Relaxed structures from a DFT study of these cases:
- bis(cyclopentadienyl)ruthenium adsorbed on amorphous Al2O3 with 7.2 OH per nm²
- the reaction O-H* + RuCp2 → O-Ru(C5H5)* + CpH (RuCp2 = bis(cyclopentadienyl)ruthenium) on amorphous Al2O3 with 7.2 OH per nm²
- the reaction RuCp2 → Ru(C5H5)* + C5H5* (RuCp2 = bis(cyclopentadienyl)ruthenium) on amorphous Al2O3 with 7.2 OH per nm²

They can include metastable forms and reference structures, such as a clean host or a free molecule. Learned potentials proposed many of the starting structures, and made any amorphous part.

A slab (Al36C10H24O61Ru), relaxed in r2SCAN+rVV10 with the first 52 atoms held:
132
Lattice="10.3634 0 0 -0.0736 10.699 0 0 0 32.5" pbc="T T F"
H 0.559 4.656 6
H 9.607 0.713 6.198
H 5.632 10.403 6.731
O 0.467 5.129 6.828
O 9.748 10.666 6.761
H 9.216 6.821 7.071
O 5.081 10.394 7.52
H 5.85 3.325 7.611
H 1.074 0.032 7.696
O 8.667 6.339 7.703
O 9.895 2.857 7.856
O 7.309 9.059 7.923
O 7.394 1.112 8.008
O 5.21 2.731 8.013
O 2.407 3.369 8.13
Al 9.449 4.684 8.081
Al 1.776 5.05 8.104
O 2.843 6.349 8.106
Al 8.641 10.293 8.097
O 1.708 0.529 8.281
Al 1.059 2.227 8.485
Al 5.694 1.061 8.626
O 7.882 4.029 8.639
O 9.609 8.793 8.656
Al 8.473 2.212 8.85
Al 5.698 9.097 8.78
Al 8.071 7.672 8.858
O 3.776 9.044 9.201
Al 3.864 3.176 9.336
O 0.419 4.942 9.326
O 9.387 0.712 9.424
Al 3.141 7.388 9.432
O 4.031 1.361 9.509
O 6.329 7.542 9.528
Al 2.936 10.63 9.5
O 5.972 10.427 9.972
Al 6.879 4.149 10.114
O 0.801 2.328 10.245
O 5.134 4.168 10.174
Al 10.305 8.272 10.16
O 1.593 7.613 10.329
O 9.011 7.104 10.36
O 7.605 2.534 10.503
O 2.728 4.054 10.619
Al 0.226 0.58 10.739
O 4.096 6.629 10.674
Al 0.954 4.024 10.782
O 1.936 10.629 10.955
O 7.274 5.504 11.122
Al 5.875 6.843 11.183
O 9.971 9.604 11.252
Al 4.009 4.947 11.604
Al 5.891 10.121 11.643
Al 8.893 5.932 11.701
O 10.055 4.548 11.951
Al 8.02 1.815 12.085
Al 1.987 7.267 12.086
O 9.745 1.326 12.209
O 6.375 8.447 12.193
O 4.391 10.525 12.504
O 6.894 0.553 12.574
O 2.476 5.649 12.57
O 5.233 5.973 12.622
O 4.519 3.564 12.747
O 0.264 7.421 12.667
Al 2.552 10.394 12.691
Al 10.092 9.123 12.899
O 2.73 8.533 13.072
O 7.644 3.129 13.17
O 2.311 1.425 13.314
O 8.612 5.922 13.513
O 0.874 10.227 13.537
Al 0.397 1.209 13.711
Al 3.495 2.589 13.809
Al 6.018 3.34 13.754
Al 9.668 4.351 13.81
Al 7.06 8.503 13.875
Al 5.339 0.233 14.047
O 8.812 8.625 13.97
O 0.315 2.919 14.314
Al 2.268 5.35 14.315
Al 5.124 6.141 14.328
O 5.078 1.917 14.472
O 0.548 5.506 14.538
Al 9.959 7.032 14.465
H 1.244 3.247 14.644
O 2.648 3.738 14.793
O 6.486 7.143 14.81
O 6.612 9.99 14.786
O 9.399 0.934 14.929
O 6.046 4.71 14.901
O 3.487 6.57 14.88
Al 2.841 8.337 14.945
O 3.861 10.011 14.915
Al 7.638 5.622 15.093
O 0.974 8.048 15.184
O 8.645 4.121 15.348
Al 8.057 10.638 15.648
Al 9.131 2.497 15.898
O 8.852 6.726 15.941
H 3.854 10.126 15.881
H 0.78 8.426 16.051
H 8.576 7.582 16.335
O 7.616 1.511 16.415
H 4.899 2.929 16.502
O 3.029 8.594 16.703
O 8.557 9.365 16.729
H 6.977 1.663 17.134
O 10.153 2.525 17.282
H 3.022 7.822 17.268
H 5.895 10.001 17.431
H 0.206 3.353 17.521
C 4.773 3.099 17.556
H 8.626 9.536 17.669
H 2.657 2.458 17.911
H 6.763 3.929 18.184
C 3.583 2.854 18.303
C 5.759 3.626 18.447
C 5.766 10.337 18.45
H 3.635 9.814 18.821
H 7.863 0.443 19.041
Ru 5.194 1.624 19.127
C 4.563 10.208 19.205
C 6.843 0.203 19.304
C 3.832 3.232 19.658
C 5.177 3.709 19.748
H 3.129 3.165 20.473
C 4.82 10.686 20.525
C 6.256 0.414 20.588
H 5.664 4.072 20.64
H 4.182 0.025 21.335
H 6.755 0.825 21.452

A slab (Al36C10H24O61Ru), relaxed in r2SCAN+rVV10 with the first 52 atoms held:
132
Lattice="10.3634 0 0 -0.0736 10.699 0 0 0 32.5" pbc="T T F"
H 0.559 4.656 6
H 9.607 0.713 6.198
H 5.632 10.403 6.731
O 0.467 5.129 6.828
O 9.748 10.666 6.761
H 9.216 6.821 7.071
O 5.081 10.394 7.52
H 5.85 3.325 7.611
H 1.074 0.032 7.696
O 8.667 6.339 7.703
O 9.895 2.857 7.856
O 7.309 9.059 7.923
O 7.394 1.112 8.008
O 5.21 2.731 8.013
O 2.407 3.369 8.13
Al 9.449 4.684 8.081
Al 1.776 5.05 8.104
O 2.843 6.349 8.106
Al 8.641 10.293 8.097
O 1.708 0.529 8.281
Al 1.059 2.227 8.485
Al 5.694 1.061 8.626
O 7.882 4.029 8.639
O 9.609 8.793 8.656
Al 8.473 2.212 8.85
Al 5.698 9.097 8.78
Al 8.071 7.672 8.858
O 3.776 9.044 9.201
Al 3.864 3.176 9.336
O 0.419 4.942 9.326
O 9.387 0.712 9.424
Al 3.141 7.388 9.432
O 4.031 1.361 9.509
O 6.329 7.542 9.528
Al 2.936 10.63 9.5
O 5.972 10.427 9.972
Al 6.879 4.149 10.114
O 0.801 2.328 10.245
O 5.134 4.168 10.174
Al 10.305 8.272 10.16
O 1.593 7.613 10.329
O 9.011 7.104 10.36
O 7.605 2.534 10.503
O 2.728 4.054 10.619
Al 0.226 0.58 10.739
O 4.096 6.629 10.674
Al 0.954 4.024 10.782
O 1.936 10.629 10.955
O 7.274 5.504 11.122
Al 5.875 6.843 11.183
O 9.971 9.604 11.252
Al 4.009 4.947 11.604
Al 5.888 10.122 11.642
Al 8.896 5.933 11.704
O 10.052 4.538 11.956
Al 8.017 1.817 12.086
Al 1.98 7.267 12.082
O 9.745 1.333 12.207
O 6.369 8.445 12.19
O 4.385 10.526 12.498
O 6.892 0.555 12.572
O 2.474 5.652 12.566
O 5.231 5.971 12.624
O 4.523 3.563 12.746
O 0.25 7.406 12.652
Al 2.547 10.392 12.693
Al 10.088 9.113 12.898
O 2.715 8.533 13.07
O 7.647 3.133 13.177
O 2.3 1.423 13.319
O 8.601 5.909 13.517
O 0.864 10.222 13.541
Al 0.38 1.201 13.713
Al 3.494 2.586 13.799
Al 6.016 3.332 13.764
Al 9.65 4.334 13.812
Al 7.051 8.493 13.873
Al 5.329 0.225 14.047
O 8.803 8.602 13.957
Al 2.258 5.356 14.306
Al 5.115 6.139 14.328
O 0.302 2.902 14.364
O 5.071 1.912 14.472
O 0.536 5.496 14.531
Al 9.938 7.019 14.456
H 1.248 3.247 14.65
O 2.632 3.739 14.767
O 6.48 7.133 14.812
O 6.603 9.978 14.78
O 9.362 0.923 14.906
O 6.031 4.703 14.917
O 3.476 6.578 14.882
Al 2.817 8.346 14.947
O 3.857 10.006 14.902
Al 7.629 5.612 15.103
O 0.95 8.03 15.168
O 8.643 4.116 15.36
Al 8.025 10.643 15.65
Al 9.144 2.489 15.894
O 8.843 6.72 15.945
H 3.818 10.132 15.868
H 0.744 8.456 16.01
O 7.576 1.536 16.373
H 8.568 7.566 16.355
H 2.515 1.755 16.529
O 2.958 8.684 16.686
H 4.915 2.959 16.795
O 8.512 9.401 16.765
H 0.974 5.079 17.046
H 6.931 1.724 17.057
O 10.041 2.376 17.345
H 3.48 6.07 17.343
C 3.072 1.869 17.447
H 2.731 8.033 17.35
C 4.349 2.498 17.591
H 0.505 2.817 17.553
H 8.905 9.664 17.599
C 1.536 5.145 17.968
C 2.848 5.693 18.132
C 2.638 1.436 18.737
Ru 2.888 3.611 18.748
H 1.707 0.935 18.947
C 4.706 2.444 18.977
C 1.073 4.725 19.254
H 5.607 2.844 19.418
H 0.117 4.264 19.455
C 3.187 5.62 19.52
C 3.647 1.79 19.682
H 4.111 5.957 19.963
C 2.091 5.018 20.211
H 3.619 1.599 20.743
H 2.041 4.821 21.27

A slab (Al36C10H24O61Ru), relaxed in r2SCAN+rVV10 with the first 52 atoms held:
132
Lattice="10.3634 0 0 -0.0736 10.699 0 0 0 32.5" pbc="T T F"
H 0.559 4.656 6
H 9.607 0.713 6.198
H 5.632 10.403 6.731
O 0.467 5.129 6.828
O 9.748 10.666 6.761
H 9.216 6.821 7.071
O 5.081 10.394 7.52
H 5.85 3.325 7.611
H 1.074 0.032 7.696
O 8.667 6.339 7.703
O 9.895 2.857 7.856
O 7.309 9.059 7.923
O 7.394 1.112 8.008
O 5.21 2.731 8.013
O 2.407 3.369 8.13
Al 9.449 4.684 8.081
Al 1.776 5.05 8.104
O 2.843 6.349 8.106
Al 8.641 10.293 8.097
O 1.708 0.529 8.281
Al 1.059 2.227 8.485
Al 5.694 1.061 8.626
O 7.882 4.029 8.639
O 9.609 8.793 8.656
Al 8.473 2.212 8.85
Al 5.698 9.097 8.78
Al 8.071 7.672 8.858
O 3.776 9.044 9.201
Al 3.864 3.176 9.336
O 0.419 4.942 9.326
O 9.387 0.712 9.424
Al 3.141 7.388 9.432
O 4.031 1.361 9.509
O 6.329 7.542 9.528
Al 2.936 10.63 9.5
O 5.972 10.427 9.972
Al 6.879 4.149 10.114
O 0.801 2.328 10.245
O 5.134 4.168 10.174
Al 10.305 8.272 10.16
O 1.593 7.613 10.329
O 9.011 7.104 10.36
O 7.605 2.534 10.503
O 2.728 4.054 10.619
Al 0.226 0.58 10.739
O 4.096 6.629 10.674
Al 0.954 4.024 10.782
O 1.936 10.629 10.955
O 7.274 5.504 11.122
Al 5.875 6.843 11.183
O 9.971 9.604 11.252
Al 4.009 4.947 11.604
Al 5.89 10.119 11.641
Al 8.892 5.935 11.702
O 10.053 4.548 11.951
Al 8.015 1.818 12.088
Al 1.984 7.263 12.082
O 9.742 1.326 12.21
O 6.378 8.448 12.194
O 4.389 10.527 12.497
O 6.888 0.554 12.575
O 2.474 5.645 12.567
O 5.234 5.974 12.622
O 0.26 7.416 12.66
Al 2.553 10.393 12.691
O 4.515 3.571 12.761
Al 10.093 9.12 12.898
O 2.728 8.528 13.065
O 7.633 3.128 13.176
O 2.308 1.425 13.319
O 8.61 5.923 13.514
O 0.876 10.223 13.535
Al 0.394 1.203 13.711
Al 3.493 2.589 13.817
Al 6.012 3.338 13.776
Al 9.669 4.355 13.808
Al 7.062 8.507 13.878
Al 5.345 0.234 14.039
O 8.815 8.616 13.968
O 0.308 2.916 14.318
Al 2.267 5.347 14.31
Al 5.125 6.143 14.327
O 5.072 1.914 14.48
O 0.548 5.511 14.536
Al 9.953 7.033 14.463
H 1.241 3.244 14.646
O 2.635 3.735 14.8
O 6.486 7.146 14.811
O 6.617 9.995 14.788
O 9.404 0.922 14.93
O 6.043 4.715 14.917
O 3.484 6.566 14.876
Al 2.838 8.332 14.934
O 3.859 10.003 14.896
Al 7.64 5.621 15.096
O 0.969 8.049 15.179
O 8.655 4.127 15.345
Al 8.043 10.656 15.668
Al 9.166 2.505 15.883
O 8.851 6.729 15.945
H 3.842 10.121 15.861
H 0.751 8.496 16.007
H 8.573 7.579 16.349
O 7.649 1.547 16.413
O 3.037 8.602 16.687
H 4.136 1.502 16.842
O 8.535 9.393 16.764
H 6.967 1.747 17.065
O 10.212 2.51 17.252
H 2.902 7.864 17.28
H 0.369 3.294 17.426
C 4.784 1.306 17.681
H 8.728 9.634 17.671
H 4.965 9.77 17.684
C 5.279 0.032 18.117
H 5.14 3.374 18.475
C 5.322 2.313 18.552
H 1.287 1.248 18.872
C 6.108 0.254 19.261
C 6.134 1.658 19.534
H 2.082 9.479 19.547
Ru 4.079 0.933 19.682
C 1.901 0.996 19.726
H 6.551 10.19 19.823
C 2.279 10.389 20.093
H 6.686 2.141 20.325
C 2.413 1.918 20.69
H 2.249 2.984 20.692
C 3.064 10.505 21.283
C 3.175 1.186 21.652
H 3.542 9.694 21.81
H 3.683 1.6 22.509

A slab (Al36C10H24O61Ru), relaxed in r2SCAN+rVV10 with the first 52 atoms held:
132
Lattice="10.3634 0 0 -0.0736 10.699 0 0 0 32.5" pbc="T T F"
H 0.559 4.656 6
H 9.607 0.713 6.198
H 5.632 10.403 6.731
O 0.467 5.129 6.828
O 9.748 10.666 6.761
H 9.216 6.821 7.071
O 5.081 10.394 7.52
H 5.85 3.325 7.611
H 1.074 0.032 7.696
O 8.667 6.339 7.703
O 9.895 2.857 7.856
O 7.309 9.059 7.923
O 7.394 1.112 8.008
O 5.21 2.731 8.013
O 2.407 3.369 8.13
Al 9.449 4.684 8.081
Al 1.776 5.05 8.104
O 2.843 6.349 8.106
Al 8.641 10.293 8.097
O 1.708 0.529 8.281
Al 1.059 2.227 8.485
Al 5.694 1.061 8.626
O 7.882 4.029 8.639
O 9.609 8.793 8.656
Al 8.473 2.212 8.85
Al 5.698 9.097 8.78
Al 8.071 7.672 8.858
O 3.776 9.044 9.201
Al 3.864 3.176 9.336
O 0.419 4.942 9.326
O 9.387 0.712 9.424
Al 3.141 7.388 9.432
O 4.031 1.361 9.509
O 6.329 7.542 9.528
Al 2.936 10.63 9.5
O 5.972 10.427 9.972
Al 6.879 4.149 10.114
O 0.801 2.328 10.245
O 5.134 4.168 10.174
Al 10.305 8.272 10.16
O 1.593 7.613 10.329
O 9.011 7.104 10.36
O 7.605 2.534 10.503
O 2.728 4.054 10.619
Al 0.226 0.58 10.739
O 4.096 6.629 10.674
Al 0.954 4.024 10.782
O 1.936 10.629 10.955
O 7.274 5.504 11.122
Al 5.875 6.843 11.183
O 9.971 9.604 11.252
Al 4.009 4.947 11.604
Al 5.889 10.124 11.646
Al 8.893 5.932 11.701
O 10.055 4.546 11.953
Al 8.02 1.815 12.085
Al 1.985 7.271 12.086
O 9.747 1.33 12.206
O 6.371 8.445 12.19
O 4.388 10.522 12.516
O 6.899 0.551 12.573
O 2.474 5.651 12.564
O 5.233 5.97 12.623
O 4.521 3.563 12.749
O 0.26 7.42 12.664
Al 2.547 10.393 12.689
Al 10.089 9.122 12.899
O 2.726 8.535 13.078
O 7.642 3.129 13.171
O 2.313 1.419 13.325
O 8.609 5.92 13.513
O 0.87 10.228 13.536
Al 0.392 1.21 13.71
Al 3.498 2.588 13.809
Al 6.017 3.331 13.76
Al 9.668 4.347 13.812
Al 7.056 8.494 13.87
O 8.807 8.623 13.968
Al 5.33 0.224 14.062
O 0.313 2.915 14.328
Al 2.264 5.352 14.306
Al 5.12 6.136 14.327
O 5.074 1.912 14.48
O 0.545 5.508 14.535
Al 9.955 7.031 14.463
H 1.252 3.249 14.64
O 2.638 3.74 14.779
O 6.483 7.136 14.81
O 6.608 9.977 14.782
O 9.384 0.932 14.909
O 6.042 4.705 14.909
O 3.483 6.565 14.876
O 3.874 9.99 14.946
Al 2.837 8.333 14.954
Al 7.638 5.618 15.093
O 0.965 8.051 15.183
O 8.644 4.118 15.347
Al 8.053 10.63 15.631
Al 9.118 2.49 15.894
O 8.849 6.725 15.94
H 3.902 10.086 15.915
H 0.747 8.468 16.026
H 8.576 7.579 16.338
O 7.59 1.507 16.38
H 3.189 1.546 16.558
O 3.028 8.561 16.713
O 8.574 9.375 16.723
H 5.32 3.198 16.758
H 6.905 1.657 17.051
O 10.089 2.444 17.31
H 2.896 7.786 17.261
C 3.514 2.069 17.444
H 0.38 3.119 17.485
H 5.978 9.693 17.481
C 4.652 2.924 17.56
H 8.635 9.562 17.66
C 5.83 10.098 18.472
C 2.842 2.047 18.702
H 7.738 0.664 18.853
H 1.94 1.496 18.921
C 4.685 3.43 18.896
Ru 4.849 1.252 18.97
H 3.874 9.199 19.038
C 6.793 0.264 19.194
H 5.423 4.107 19.3
C 4.721 9.803 19.32
C 3.568 2.889 19.601
C 6.226 0.498 20.484
H 3.318 3.076 20.634
C 4.92 10.48 20.561
H 6.657 1.111 21.261
H 4.249 10.463 21.406

A slab (Al36C10H24O61Ru), relaxed in r2SCAN+rVV10 with the first 52 atoms held:
132
Lattice="10.3634 0 0 -0.0736 10.699 0 0 0 32.5" pbc="T T F"
H 0.559 4.656 6
H 9.607 0.713 6.198
H 5.632 10.403 6.731
O 0.467 5.129 6.828
O 9.748 10.666 6.761
H 9.216 6.821 7.071
O 5.081 10.394 7.52
H 5.85 3.325 7.611
H 1.074 0.032 7.696
O 8.667 6.339 7.703
O 9.895 2.857 7.856
O 7.309 9.059 7.923
O 7.394 1.112 8.008
O 5.21 2.731 8.013
O 2.407 3.369 8.13
Al 9.449 4.684 8.081
Al 1.776 5.05 8.104
O 2.843 6.349 8.106
Al 8.641 10.293 8.097
O 1.708 0.529 8.281
Al 1.059 2.227 8.485
Al 5.694 1.061 8.626
O 7.882 4.029 8.639
O 9.609 8.793 8.656
Al 8.473 2.212 8.85
Al 5.698 9.097 8.78
Al 8.071 7.672 8.858
O 3.776 9.044 9.201
Al 3.864 3.176 9.336
O 0.419 4.942 9.326
O 9.387 0.712 9.424
Al 3.141 7.388 9.432
O 4.031 1.361 9.509
O 6.329 7.542 9.528
Al 2.936 10.63 9.5
O 5.972 10.427 9.972
Al 6.879 4.149 10.114
O 0.801 2.328 10.245
O 5.134 4.168 10.174
Al 10.305 8.272 10.16
O 1.593 7.613 10.329
O 9.011 7.104 10.36
O 7.605 2.534 10.503
O 2.728 4.054 10.619
Al 0.226 0.58 10.739
O 4.096 6.629 10.674
Al 0.954 4.024 10.782
O 1.936 10.629 10.955
O 7.274 5.504 11.122
Al 5.875 6.843 11.183
O 9.971 9.604 11.252
Al 4.009 4.947 11.604
Al 5.889 10.122 11.639
Al 8.891 5.934 11.701
O 10.053 4.547 11.954
Al 8.016 1.821 12.087
Al 1.989 7.266 12.084
O 9.741 1.322 12.221
O 6.374 8.449 12.189
O 4.386 10.541 12.48
O 6.884 0.564 12.568
O 2.468 5.643 12.563
O 5.237 5.966 12.619
O 0.271 7.426 12.674
Al 2.554 10.393 12.696
O 4.508 3.568 12.77
Al 10.091 9.125 12.897
O 2.74 8.528 13.062
O 7.637 3.126 13.182
O 2.301 1.428 13.323
O 8.613 5.931 13.511
O 0.878 10.218 13.539
Al 0.396 1.197 13.722
Al 3.487 2.588 13.831
Al 6.011 3.341 13.774
Al 9.667 4.364 13.81
Al 7.059 8.508 13.871
Al 5.331 0.243 14.026
O 8.813 8.624 13.966
O 0.287 2.911 14.347
Al 2.263 5.349 14.308
Al 5.127 6.138 14.325
O 5.073 1.92 14.501
O 0.544 5.512 14.539
Al 9.965 7.045 14.471
H 1.237 3.246 14.663
O 2.606 3.73 14.798
O 6.488 7.144 14.8
O 6.598 9.998 14.76
O 6.047 4.714 14.918
O 3.488 6.554 14.862
Al 2.866 8.328 14.933
O 3.849 10.033 14.869
O 9.418 0.897 14.966
Al 7.641 5.636 15.094
O 1.003 8.037 15.205
O 8.652 4.145 15.348
Al 8.012 10.649 15.653
H 3.828 10.117 15.84
Al 9.166 2.515 15.857
O 8.848 6.757 15.946
H 0.827 8.396 16.085
O 7.59 1.574 16.335
H 8.534 7.614 16.317
O 3.171 8.619 16.653
H 6.798 1.874 16.781
O 8.364 9.383 16.775
H 0.51 10.382 17.231
O 10.127 2.493 17.284
H 2.866 8.048 17.357
H 0.24 3.283 17.535
H 8.736 9.571 17.649
H 10.239 7.822 17.994
C 0.793 9.882 18.146
C 0.461 8.543 18.548
H 8.149 1.138 18.846
H 2.046 0.772 19.171
C 1.579 10.466 19.181
H 7.155 9.35 19.42
C 8.332 0.575 19.749
C 1.046 8.313 19.833
C 7.793 9.954 20.048
Ru 9.977 9.959 19.964
C 1.734 9.503 20.222
H 0.978 7.401 20.405
C 9.13 1.02 20.845
H 9.629 1.974 20.912
H 2.274 9.648 21.145
C 8.309 9.584 21.327
H 8.135 8.648 21.834
C 9.088 10.675 21.821
H 9.684 0.006 22.764

A slab (Al36C10H24O61Ru), relaxed in r2SCAN+rVV10 with the first 52 atoms held:
132
Lattice="10.3634 0 0 -0.0736 10.699 0 0 0 32.5" pbc="T T F"
H 0.559 4.656 6
H 9.607 0.713 6.198
H 5.632 10.403 6.731
O 0.467 5.129 6.828
O 9.748 10.666 6.761
H 9.216 6.821 7.071
O 5.081 10.394 7.52
H 5.85 3.325 7.611
H 1.074 0.032 7.696
O 8.667 6.339 7.703
O 9.895 2.857 7.856
O 7.309 9.059 7.923
O 7.394 1.112 8.008
O 5.21 2.731 8.013
O 2.407 3.369 8.13
Al 9.449 4.684 8.081
Al 1.776 5.05 8.104
O 2.843 6.349 8.106
Al 8.641 10.293 8.097
O 1.708 0.529 8.281
Al 1.059 2.227 8.485
Al 5.694 1.061 8.626
O 7.882 4.029 8.639
O 9.609 8.793 8.656
Al 8.473 2.212 8.85
Al 5.698 9.097 8.78
Al 8.071 7.672 8.858
O 3.776 9.044 9.201
Al 3.864 3.176 9.336
O 0.419 4.942 9.326
O 9.387 0.712 9.424
Al 3.141 7.388 9.432
O 4.031 1.361 9.509
O 6.329 7.542 9.528
Al 2.936 10.63 9.5
O 5.972 10.427 9.972
Al 6.879 4.149 10.114
O 0.801 2.328 10.245
O 5.134 4.168 10.174
Al 10.305 8.272 10.16
O 1.593 7.613 10.329
O 9.011 7.104 10.36
O 7.605 2.534 10.503
O 2.728 4.054 10.619
Al 0.226 0.58 10.739
O 4.096 6.629 10.674
Al 0.954 4.024 10.782
O 1.936 10.629 10.955
O 7.274 5.504 11.122
Al 5.875 6.843 11.183
O 9.971 9.604 11.252
Al 4.009 4.947 11.604
Al 5.889 10.123 11.643
Al 8.895 5.933 11.703
O 10.053 4.539 11.955
Al 8.018 1.817 12.086
Al 1.981 7.267 12.082
O 9.746 1.333 12.207
O 6.368 8.446 12.192
O 4.386 10.526 12.499
O 6.893 0.555 12.572
O 2.475 5.652 12.566
O 5.231 5.971 12.624
O 4.523 3.563 12.746
O 0.252 7.407 12.653
Al 2.547 10.392 12.692
Al 10.088 9.113 12.898
O 2.716 8.533 13.07
O 7.647 3.133 13.176
O 2.301 1.423 13.319
O 8.602 5.909 13.517
O 0.865 10.223 13.541
Al 0.382 1.201 13.713
Al 3.495 2.586 13.799
Al 6.016 3.333 13.763
Al 9.653 4.335 13.812
Al 7.052 8.495 13.874
Al 5.33 0.225 14.048
O 8.804 8.603 13.957
Al 2.259 5.356 14.306
Al 5.116 6.14 14.328
O 0.303 2.903 14.363
O 5.072 1.912 14.472
O 0.537 5.497 14.531
Al 9.939 7.02 14.456
H 1.251 3.248 14.649
O 2.633 3.739 14.767
O 6.481 7.135 14.812
O 6.606 9.981 14.782
O 9.366 0.924 14.909
O 6.032 4.704 14.916
O 3.477 6.578 14.882
Al 2.818 8.347 14.948
O 3.86 10.005 14.903
Al 7.631 5.613 15.102
O 0.95 8.031 15.169
O 8.644 4.117 15.359
Al 8.028 10.645 15.653
Al 9.151 2.492 15.896
O 8.844 6.72 15.946
H 3.821 10.131 15.869
H 0.743 8.46 16.008
O 7.586 1.537 16.382
H 8.569 7.566 16.355
H 2.542 1.768 16.544
O 2.958 8.684 16.686
H 4.945 2.971 16.785
O 8.515 9.401 16.765
H 6.936 1.728 17.061
H 1.024 5.103 17.066
O 10.059 2.386 17.341
H 3.531 6.091 17.364
H 2.728 8.034 17.35
C 3.108 1.881 17.456
H 0.523 2.831 17.542
C 4.387 2.51 17.586
H 8.911 9.664 17.598
C 1.588 5.163 17.988
C 2.901 5.707 18.152
C 2.688 1.448 18.75
Ru 2.94 3.623 18.759
H 1.76 0.944 18.97
C 4.758 2.458 18.969
C 1.126 4.738 19.273
H 5.665 2.855 19.401
H 0.169 4.281 19.473
C 3.242 5.627 19.539
C 3.707 1.803 19.685
H 4.168 5.961 19.983
C 2.146 5.025 20.229
H 3.69 1.609 20.746
H 2.097 4.827 21.288

A slab (Al36C5H18O61Ru), relaxed in r2SCAN+rVV10 with the first 52 atoms held:
121
Lattice="10.3634 0 0 -0.0736 10.699 0 0 0 32.5" pbc="T T F"
H 0.559 4.656 6
H 9.607 0.713 6.198
H 5.632 10.403 6.731
O 0.467 5.129 6.828
O 9.748 10.666 6.761
H 9.216 6.821 7.071
O 5.081 10.394 7.52
H 5.85 3.325 7.611
H 1.074 0.032 7.696
O 8.667 6.339 7.703
O 9.895 2.857 7.856
O 7.309 9.059 7.923
O 7.394 1.112 8.008
O 5.21 2.731 8.013
O 2.407 3.369 8.13
Al 9.449 4.684 8.081
Al 1.776 5.05 8.104
O 2.843 6.349 8.106
Al 8.641 10.293 8.097
O 1.708 0.529 8.281
Al 1.059 2.227 8.485
Al 5.694 1.061 8.626
O 7.882 4.029 8.639
O 9.609 8.793 8.656
Al 8.473 2.212 8.85
Al 5.698 9.097 8.78
Al 8.071 7.672 8.858
O 3.776 9.044 9.201
Al 3.864 3.176 9.336
O 0.419 4.942 9.326
O 9.387 0.712 9.424
Al 3.141 7.388 9.432
O 4.031 1.361 9.509
O 6.329 7.542 9.528
Al 2.936 10.63 9.5
O 5.972 10.427 9.972
Al 6.879 4.149 10.114
O 0.801 2.328 10.245
O 5.134 4.168 10.174
Al 10.305 8.272 10.16
O 1.593 7.613 10.329
O 9.011 7.104 10.36
O 7.605 2.534 10.503
O 2.728 4.054 10.619
Al 0.226 0.58 10.739
O 4.096 6.629 10.674
Al 0.954 4.024 10.782
O 1.936 10.629 10.955
O 7.274 5.504 11.122
Al 5.875 6.843 11.183
O 9.971 9.604 11.252
Al 4.009 4.947 11.604
Al 5.887 10.121 11.637
Al 8.894 5.936 11.699
O 10.056 4.564 11.942
Al 8.019 1.821 12.084
Al 1.994 7.274 12.086
O 9.732 1.313 12.213
O 6.368 8.446 12.186
O 4.385 10.542 12.484
O 6.859 0.583 12.577
O 2.491 5.656 12.578
O 5.236 5.954 12.626
O 0.277 7.424 12.66
Al 2.548 10.411 12.698
O 4.533 3.527 12.752
Al 10.102 9.125 12.897
O 2.729 8.549 13.07
O 7.655 3.151 13.155
O 2.342 1.42 13.363
O 8.613 5.93 13.51
O 0.865 10.245 13.541
Al 0.364 1.217 13.739
Al 6.04 3.374 13.734
Al 9.678 4.362 13.81
Al 3.494 2.609 13.854
Al 7.071 8.494 13.864
O 8.817 8.599 13.941
Al 5.355 0.225 14.01
O 0.357 2.952 14.203
Al 2.268 5.376 14.324
Al 5.115 6.149 14.331
O 5.115 1.926 14.542
O 0.548 5.527 14.545
Al 9.954 7.047 14.457
H 1.231 3.262 14.607
O 6.6 9.967 14.746
O 2.701 3.79 14.827
O 6.486 7.139 14.801
O 6.04 4.713 14.915
O 3.487 6.602 14.889
Al 2.839 8.367 14.947
O 3.876 10.016 14.89
O 9.381 0.975 14.963
Al 7.64 5.641 15.088
O 0.969 8.066 15.178
O 8.644 4.148 15.337
Al 8.022 0.038 15.657
H 3.9 10.17 15.85
Al 8.904 2.496 15.939
O 8.844 6.755 15.944
H 0.753 8.507 16.008
O 7.359 1.6 16.221
H 8.551 7.605 16.333
O 3.006 8.661 16.702
Ru 5.403 1.988 16.764
O 8.437 9.476 16.761
H 2.478 1.945 16.958
O 9.978 2.478 17.286
H 2.849 7.93 17.3
C 3.395 2.015 17.526
H 3.802 4.205 17.516
H 8.89 9.742 17.564
H 10.223 3.301 17.705
C 4.084 3.216 17.847
H 3.826 10.574 17.971
C 4.15 0.924 18.071
C 5.243 2.88 18.644
C 5.28 1.463 18.788
H 5.971 3.576 19.035
H 6.038 0.891 19.302
